Relaxed surfaces of Sc3Zr6B16Hg4 (P-3m1)

Miller indices refer to the conventional cell with roughly a = 3.2 Å, c = 40.7 Å. A slab's termination, or an adsorbate's site, needn't be the most stable one. Unless it was free, the lattice is the bulk crystal's, which may come from another functional.

A (10-15) slab (64 B, 16 Hg, 12 Sc and 24 Zr atoms), relaxed in r2SCAN with the first 44 atoms held:
116
Lattice="3.1763 0 0 1.5882 43.0615 0 0 0 25.1746" pbc="T T F"
B 3.176 7.804 10.636
B 1.588 28.355 10.79
Zr 1.588 5.828 10.938
B 1.588 11.475 10.906
B 1.588 0.198 10.975
B 3.176 3.86 11.242
Hg 1.588 18.361 11.292
Hg 3.176 21.186 11.276
B 1.588 35.688 11.326
Sc 1.588 41.304 11.284
Zr 3.176 33.72 11.63
B 3.176 39.349 11.592
B 3.176 28.072 11.662
B 3.176 11.192 11.778
B 1.588 31.743 11.932
Sc 1.588 26.208 12.001
B 1.588 3.567 12.111
Zr 1.588 9.195 12.072
Hg 1.588 15.348 12.211
Zr 3.176 1.601 12.416
B 3.176 7.218 12.374
B 1.588 39.056 12.461
B 3.176 42.675 12.713
B 3.176 31.451 12.801
Zr 3.176 37.068 12.759
Hg 1.588 23.32 12.963
Zr 1.588 29.474 13.102
B 1.588 35.102 13.064
B 1.588 6.926 13.243
Sc 1.588 12.46 13.173
B 3.176 27.476 13.396
Zr 3.176 4.949 13.544
B 3.176 10.597 13.513
B 1.588 42.381 13.582
B 1.588 2.981 13.849
Hg 3.176 17.483 13.898
Hg 1.588 20.307 13.883
B 3.176 34.809 13.933
Sc 3.176 40.426 13.891
Zr 1.588 32.841 14.237
B 1.588 38.47 14.199
B 1.588 27.193 14.269
B 1.588 10.314 14.385
B 3.176 30.864 14.538
Zr 3.176 38.758 7.64
Sc 1.588 13.863 7.696
Hg 1.588 25.068 7.725
B 3.176 33.092 7.743
B 1.588 1.168 7.854
Zr 1.588 31.327 7.866
B 1.588 37.026 7.988
B 1.588 8.556 8.16
B 3.176 1.028 8.307
Zr 3.176 6.776 8.293
Hg 1.588 21.978 8.332
B 3.176 29.463 8.347
Hg 3.176 19.146 8.448
B 3.176 12.443 8.498
B 1.588 4.877 8.739
B 3.176 36.603 8.686
Sc 3.176 42.054 8.719
Hg 3.176 16.178 8.902
Zr 1.588 34.585 8.92
B 1.588 29.067 9.036
B 1.588 40.159 9.04
B 1.588 12.08 9.221
Zr 3.176 10.039 9.348
Sc 3.176 27.197 9.268
B 3.176 4.513 9.43
B 3.176 32.621 9.393
Zr 1.588 2.548 9.782
B 1.588 8.087 9.818
B 3.176 39.871 9.866
B 3.176 0.471 10.112
B 1.588 32.329 10.22
Zr 1.588 37.938 10.219
Hg 3.176 24.209 10.348
B 3.176 35.965 10.442
Sc 3.176 13.382 10.624
Zr 3.176 30.379 10.554
Zr 3.176 8.289 14.621
Sc 3.176 25.286 14.551
B 3.176 2.704 14.732
Hg 3.176 14.46 14.827
Zr 1.588 0.731 14.956
B 1.588 6.339 14.954
B 3.176 38.197 15.063
B 1.588 41.859 15.309
B 1.588 30.581 15.357
Zr 1.588 36.121 15.392
B 3.176 34.156 15.745
B 3.176 6.048 15.782
Zr 3.176 28.629 15.826
Sc 3.176 11.471 15.907
B 1.588 26.588 15.954
B 1.588 9.601 16.139
B 3.176 41.571 16.134
Zr 1.588 4.084 16.255
Hg 3.176 22.491 16.272
B 1.588 33.792 16.436
B 3.176 2.065 16.488
Sc 1.588 39.676 16.456
Hg 3.176 19.523 16.727
B 3.176 26.226 16.677
B 3.176 9.205 16.827
Hg 1.588 16.69 16.842
Zr 3.176 31.893 16.881
B 3.176 37.64 16.868
B 1.588 30.112 17.015
B 1.588 1.643 17.186
Zr 1.588 7.341 17.309
B 1.588 37.5 17.32
B 3.176 5.577 17.431
Hg 1.588 13.601 17.449
Sc 1.588 24.805 17.478
Zr 1.588 42.972 17.534
